Relaxed structures: F-43m CdS(111)A on R-3c Ga2O3(0001)

4 cells of CdS(111)A on 3 of Ga2O3(0001), with [01-1] along [10-10]; the film is strained by +4.2% and +4.2% in the plane and −3.8% along its normal. The learned potential PET-MAD placed the film on the substrate, for up to three pairs of terminations. DFT then relaxed up to 6 Å on each side of the interface, with the rest of the substrate held and the rest of the film rigid, and the same atoms of each slab alone.

The interface (28 Cd, 48 Ga, 72 O and 28 S atoms), relaxed in r2SCAN+rVV10:
176
Lattice="0 8.6351 0 -7.4782 -4.3175 0 0 0 53.76" pbc="T T F"
Ga -2.493 -1.439 7.429
Ga -4.986 2.878 7.429
Ga 0 2.878 7.429
O -5.712 -1.377 7.563
O -3.431 0.06 7.564
O -5.817 1.317 7.565
O -0.831 1.317 7.565
O -3.219 2.94 7.563
O -5.924 4.377 7.564
O -0.939 4.377 7.564
O -3.324 5.635 7.565
O -0.726 7.258 7.563
Ga -4.987 -2.879 8.453
Ga -2.494 1.438 8.453
Ga -0.001 5.756 8.453
Ga -4.986 0 8.806
Ga -0.001 0 8.806
Ga -2.493 4.318 8.806
O -6.526 -2.884 9.804
O -4.22 -1.541 9.803
O -6.703 0.106 9.803
O -1.718 0.107 9.803
O -4.033 1.434 9.804
O -6.713 2.776 9.803
O -1.727 2.776 9.803
O -4.21 4.424 9.803
O -1.54 5.751 9.804
Ga -2.494 -1.439 10.66
Ga -4.986 2.879 10.66
Ga -0.001 2.879 10.66
Ga -4.986 -2.878 11.223
Ga -2.493 1.44 11.223
Ga 0 5.757 11.223
O -5.966 -1.439 12.054
O -3.249 -0.129 12.054
O -5.742 1.568 12.054
O -0.756 1.568 12.054
O -3.473 2.878 12.054
O -5.742 4.188 12.054
O -0.756 4.188 12.054
O -3.249 5.886 12.054
O -0.98 7.196 12.054
Ga -4.986 0 12.878
Ga 0 0 12.878
Ga -2.493 4.318 12.878
Ga -2.493 -1.439 13.466
Ga -4.986 2.878 13.466
Ga 0 2.878 13.466
O -6.722 -3.008 14.29
O -4.229 -1.31 14.29
O -6.498 0 14.29
O -1.513 0 14.29
O -4.229 1.31 14.29
O -6.722 3.008 14.29
O -1.736 3.008 14.29
O -4.005 4.318 14.29
O -1.736 5.628 14.29
Ga -4.986 -2.878 15.115
Ga -2.493 1.439 15.115
Ga 0 5.757 15.115
Ga -4.986 0 15.703
Ga 0 0 15.703
Ga -2.493 4.318 15.703
O -5.742 -1.568 16.527
O -3.249 0.129 16.527
O -5.966 1.439 16.527
O -0.98 1.439 16.527
O -3.249 2.749 16.527
O -5.742 4.447 16.527
O -0.756 4.447 16.527
O -3.473 5.757 16.527
O -0.756 7.067 16.527
Ga -2.493 -1.439 17.352
Ga -4.986 2.878 17.352
Ga 0 2.878 17.352
Ga -4.986 -2.878 17.94
Ga -2.493 1.439 17.94
Ga 0 5.757 17.94
O -4.003 -1.442 18.74
O -6.723 -0.133 18.748
O -4.23 1.579 18.741
O -6.731 -2.761 18.766
O -1.722 -0.126 18.763
O -6.496 2.89 18.76
O -1.513 2.88 18.768
O -4.23 4.191 18.772
O -1.737 5.886 18.764
Ga -4.979 0.004 19.536
Ga -7.474 4.313 19.591
Ga -2.494 4.319 19.568
Ga -2.489 -1.433 20.172
Ga -4.976 2.888 20.177
Ga -0.012 2.875 20.17
O -3.459 0.014 20.929
O -5.775 1.335 20.947
O -5.761 -1.352 20.96
O -3.238 2.99 21.017
O -0.971 4.342 21.003
O -3.267 5.64 21.002
O -0.744 7.306 21.006
O -0.776 1.344 21.065
O -5.954 4.333 21.051
Ga -4.993 -2.871 21.949
Ga -7.473 1.453 21.92
Ga -2.497 1.408 21.986
Ga -5.002 -0.013 22.259
Ga -2.488 4.359 22.312
Ga -0.025 0.001 22.4
O -4.318 -1.513 23.147
O -6.662 0.168 23.146
O -4.022 1.313 23.136
O -1.713 0.054 23.216
O -6.578 -2.891 23.332
O -6.678 2.81 23.267
O -4.164 4.42 23.278
O -1.571 5.756 23.323
O -1.789 2.901 23.352
Ga -7.476 -1.341 23.724
Ga -4.876 2.775 23.668
Ga -2.63 -1.413 23.781
Cd -7.443 1.943 25.248
Cd -2.49 3.926 25.426
Cd -5.602 5.266 25.383
S -3.374 6.362 25.944
S -4.598 2.686 25.997
S -0.031 3.836 25.993
S -0.375 -0.012 26.057
Cd -3.854 2.119 28.463
Cd -7.443 4.191 28.472
Cd -3.581 6.459 28.487
Cd -7.47 -0.262 28.59
S -4.964 -0.098 29.178
S -1.366 2.002 29.215
S -4.956 4.344 29.217
S -1.129 6.293 29.227
Cd -4.992 -0.094 31.748
Cd -1.253 2.065 31.748
Cd -4.992 4.223 31.748
Cd -1.253 6.382 31.748
S -6.238 -2.252 32.455
S -2.499 -0.093 32.455
S -6.238 2.066 32.455
S -2.499 4.225 32.455
Cd -6.238 -2.253 35.004
Cd -2.499 -0.094 35.004
Cd -6.238 2.065 35.004
Cd -2.499 4.223 35.004
S -3.745 2.066 35.711
S -0.006 4.225 35.711
S -3.745 6.383 35.711
S -0.006 8.542 35.711
Cd -3.745 2.065 38.261
Cd -0.006 4.223 38.261
Cd -3.745 6.382 38.261
Cd -0.006 8.541 38.261
S -4.992 -0.093 38.967
S -1.253 2.066 38.967
S -4.992 4.225 38.967
S -1.253 6.383 38.967
Cd -4.992 -0.094 41.517
Cd -1.253 2.065 41.517
Cd -4.992 4.223 41.517
Cd -1.253 6.382 41.517
S -6.241 -2.257 42.142
S -2.493 -0.095 42.145
S -6.241 2.07 42.146
S -2.499 4.223 42.377
Cd -6.343 -2.443 44.662
Cd -2.283 -0.11 44.667
Cd -6.344 2.245 44.668
Cd -2.495 4.213 44.971
S -3.806 -2.156 45.493
S -7.359 -0.098 45.495
S -3.806 1.949 45.497
S -0.004 8.539 45.652
Cd -4.99 -0.101 46.339

The strained slab of F-43m CdS(111)A alone (28 Cd and 28 S atoms), relaxed in r2SCAN+rVV10:
56
Lattice="0 8.6351 0 -7.4782 -4.3175 0 0 0 33.6" pbc="T T F"
Cd -6.154 -2.377 6.567
S -3.693 1.998 6.622
Cd -6.16 2.206 6.566
Cd -2.635 4.236 6.567
S -3.69 6.473 6.628
S -0.096 8.551 6.625
S -7.474 -0.086 6.655
Cd -7.477 -0.085 9.24
Cd -3.724 2.047 9.153
Cd -3.726 6.414 9.16
Cd -0.028 8.55 9.158
S -4.99 -0.085 9.908
S -1.246 2.078 9.908
S -4.987 4.231 9.897
S -1.245 6.387 9.908
Cd -4.989 -0.084 12.443
Cd -1.25 2.074 12.443
Cd -4.989 4.233 12.443
Cd -1.25 6.392 12.443
S -6.235 -2.242 13.15
S -2.496 -0.083 13.15
S -6.235 2.076 13.15
S -2.496 4.234 13.15
Cd -6.235 -2.243 15.7
Cd -2.496 -0.084 15.7
Cd -6.235 2.074 15.7
Cd -2.496 4.233 15.7
S -3.742 2.076 16.406
S -0.003 4.234 16.406
S -3.742 6.393 16.406
S -0.003 8.552 16.406
Cd -3.742 2.074 18.956
Cd -0.003 4.233 18.956
Cd -3.742 6.392 18.956
Cd -0.003 8.551 18.956
S -4.989 -0.083 19.662
S -1.25 2.076 19.662
S -4.989 4.234 19.662
S -1.25 6.393 19.662
Cd -4.989 -0.084 22.212
Cd -1.25 2.074 22.212
Cd -4.989 4.233 22.212
Cd -1.25 6.392 22.212
S -6.238 -2.247 22.838
S -2.49 -0.085 22.841
S -6.238 2.08 22.841
S -2.496 4.233 23.072
Cd -6.34 -2.433 25.357
Cd -2.28 -0.1 25.362
Cd -6.34 2.255 25.363
Cd -2.492 4.223 25.666
S -3.803 -2.147 26.188
S -7.356 -0.088 26.19
S -3.803 1.959 26.193
S -0.001 8.549 26.347
Cd -4.987 -0.092 27.034

The interface (28 Cd, 48 Ga, 72 O and 28 S atoms), relaxed in r2SCAN+rVV10:
176
Lattice="0 8.6351 0 -7.4782 -4.3175 0 0 0 53.76" pbc="T T F"
Ga -2.493 -1.439 7.004
Ga -4.986 2.878 7.004
Ga 0 2.878 7.004
O -5.712 -1.377 7.138
O -3.431 0.06 7.139
O -5.817 1.317 7.14
O -0.831 1.317 7.14
O -3.219 2.94 7.138
O -5.924 4.377 7.139
O -0.939 4.377 7.139
O -3.324 5.635 7.14
O -0.726 7.258 7.138
Ga -4.987 -2.879 8.028
Ga -2.494 1.438 8.028
Ga -0.001 5.756 8.028
Ga -4.986 0 8.381
Ga -0.001 0 8.381
Ga -2.493 4.318 8.381
O -6.526 -2.884 9.379
O -4.22 -1.541 9.378
O -6.703 0.106 9.378
O -1.718 0.107 9.378
O -4.033 1.434 9.379
O -6.713 2.776 9.378
O -1.727 2.776 9.378
O -4.21 4.424 9.378
O -1.54 5.751 9.379
Ga -2.494 -1.439 10.235
Ga -4.986 2.879 10.235
Ga -0.001 2.879 10.235
Ga -4.986 -2.878 10.797
Ga -2.493 1.44 10.797
Ga 0 5.757 10.797
O -5.966 -1.439 11.629
O -3.249 -0.129 11.629
O -5.742 1.568 11.629
O -0.756 1.568 11.629
O -3.473 2.878 11.629
O -5.742 4.188 11.629
O -0.756 4.188 11.629
O -3.249 5.886 11.629
O -0.98 7.196 11.629
Ga -4.986 0 12.453
Ga 0 0 12.453
Ga -2.493 4.318 12.453
Ga -2.493 -1.439 13.041
Ga -4.986 2.878 13.041
Ga 0 2.878 13.041
O -6.722 -3.008 13.865
O -4.229 -1.31 13.865
O -6.498 0 13.865
O -1.513 0 13.865
O -4.229 1.31 13.865
O -6.722 3.008 13.865
O -1.736 3.008 13.865
O -4.005 4.318 13.865
O -1.736 5.628 13.865
Ga -4.986 -2.878 14.69
Ga -2.493 1.439 14.69
Ga 0 5.757 14.69
Ga -4.986 0 15.278
Ga 0 0 15.278
Ga -2.493 4.318 15.278
O -5.742 -1.568 16.102
O -3.249 0.129 16.102
O -5.966 1.439 16.102
O -0.98 1.439 16.102
O -3.249 2.749 16.102
O -5.742 4.447 16.102
O -0.756 4.447 16.102
O -3.473 5.757 16.102
O -0.756 7.067 16.102
Ga -2.493 -1.439 16.927
Ga -4.986 2.878 16.927
Ga 0 2.878 16.927
Ga -4.986 -2.878 17.515
Ga -2.493 1.439 17.515
Ga 0 5.757 17.515
O -6.731 -2.753 18.335
O -4.016 -1.428 18.331
O -6.714 -0.136 18.335
O -1.722 -0.126 18.331
O -4.228 1.567 18.333
O -6.5 2.878 18.332
O -1.511 2.889 18.335
O -4.229 4.19 18.333
O -1.74 5.871 18.331
Ga -4.983 0.012 19.165
Ga -7.468 4.309 19.165
Ga -2.505 4.313 19.165
Ga -2.493 -1.439 19.699
Ga -4.985 2.878 19.75
Ga 0 2.878 19.712
O -5.776 -1.353 20.629
O -3.436 -0.015 20.577
O -5.768 1.304 20.553
O -0.775 1.361 20.629
O -3.231 2.988 20.553
O -5.957 4.343 20.553
O -0.925 4.308 20.629
O -3.254 5.666 20.577
O -0.787 7.301 20.578
Ga -7.466 1.447 21.579
Ga -2.505 1.445 21.578
Ga -4.984 5.743 21.579
Ga -4.99 0.004 21.931
Ga -7.471 4.319 21.931
Ga -2.494 4.311 21.931
O -4.042 1.389 22.731
O -6.746 2.806 22.732
O -4.167 4.439 22.731
O -4.266 -1.498 22.839
Ga -2.492 -1.439 22.819
O -1.655 0.126 22.839
O -1.555 5.689 22.839
O -6.546 -2.957 22.894
O -6.629 0.127 22.895
O -1.78 2.83 22.894
Ga 0.001 2.878 22.862
Ga -4.985 2.878 23.137
S -4.981 2.877 25.349
Cd -6.191 0.83 26.283
Cd -2.604 2.85 26.289
Cd -6.148 4.946 26.291
S -7.473 -1.44 26.805
Cd -2.489 7.193 27.123
S -3.711 0.645 27.285
S -3.683 5.09 27.289
S -0.07 7.21 27.286
Cd -7.476 -1.448 29.516
Cd -3.74 0.717 29.792
Cd -7.47 2.869 29.792
Cd -3.741 5.024 29.795
S -4.982 -1.446 30.437
S -1.243 0.713 30.437
S -4.982 2.872 30.437
S -1.243 5.031 30.437
Cd -4.982 -1.447 32.987
Cd -1.243 0.712 32.987
Cd -4.982 2.87 32.987
Cd -1.243 5.029 32.987
S -6.229 0.713 33.693
S -2.49 2.872 33.693
S -6.229 5.031 33.693
S -2.49 7.189 33.693
Cd -6.229 0.712 36.243
Cd -2.49 2.871 36.243
Cd -6.229 5.029 36.243
Cd -2.49 7.188 36.243
S -7.475 -1.446 36.949
S -3.736 0.713 36.949
S -7.475 2.872 36.949
S -3.736 5.03 36.949
Cd -7.475 -1.447 39.499
Cd -3.736 0.712 39.499
Cd -7.475 2.87 39.499
Cd -3.736 5.029 39.499
S -4.982 -1.446 40.205
S -1.243 0.713 40.205
S -4.982 2.872 40.205
S -1.243 5.031 40.205
Cd -4.984 2.86 42.724
Cd -4.963 -1.456 42.764
Cd -1.255 0.684 42.765
Cd -1.255 5.038 42.765
S -2.491 7.179 43.425
S -6.236 0.692 43.463
S -2.479 2.862 43.459
S -6.235 5.032 43.463
Cd -5.969 1.155 45.952
Cd -3.018 2.854 45.95
Cd -5.964 4.565 45.953
Cd -2.491 7.175 46.001
S -3.717 0.655 46.831
S -3.712 5.055 46.822
S -0.043 7.179 46.823

The strained slab of F-43m CdS(111)A alone (28 Cd and 28 S atoms), relaxed in r2SCAN+rVV10:
56
Lattice="0 8.6351 0 -7.4782 -4.3175 0 0 0 35.84" pbc="T T F"
S -4.98 2.869 6.93
Cd -6.076 0.969 8.351
Cd -2.788 2.87 8.353
Cd -6.075 4.768 8.352
S -7.469 -1.444 8.841
Cd -2.486 7.187 9.255
S -3.701 0.66 9.371
S -3.703 5.081 9.374
S -0.053 7.189 9.371
Cd -7.475 -1.452 11.461
Cd -3.736 0.709 11.897
Cd -7.473 2.867 11.897
Cd -3.735 5.025 11.899
S -4.981 -1.449 12.497
S -1.242 0.71 12.497
S -4.981 2.868 12.497
S -1.242 5.027 12.497
Cd -4.981 -1.451 15.047
Cd -1.242 0.708 15.047
Cd -4.981 2.867 15.047
Cd -1.242 5.026 15.047
S -6.227 0.71 15.753
S -2.488 2.868 15.753
S -6.227 5.027 15.753
S -2.488 7.186 15.753
Cd -6.227 0.708 18.303
Cd -2.488 2.867 18.303
Cd -6.227 5.026 18.303
Cd -2.488 7.185 18.303
S -7.473 -1.449 19.009
S -3.734 0.71 19.009
S -7.473 2.868 19.009
S -3.734 5.027 19.009
Cd -7.473 -1.45 21.559
Cd -3.734 0.708 21.559
Cd -7.473 2.867 21.559
Cd -3.734 5.026 21.559
S -4.981 -1.449 22.266
S -1.242 0.71 22.266
S -4.981 2.868 22.266
S -1.242 5.027 22.266
Cd -4.961 -1.46 24.825
Cd -1.253 0.681 24.826
Cd -4.982 2.857 24.784
Cd -1.253 5.034 24.825
S -6.234 0.689 25.523
S -2.478 2.858 25.52
S -6.233 5.028 25.523
S -2.49 7.175 25.485
Cd -5.967 1.152 28.012
Cd -3.016 2.85 28.011
Cd -5.963 4.561 28.013
Cd -2.489 7.172 28.061
S -3.715 0.652 28.891
S -3.71 5.051 28.882
S -0.041 7.176 28.883
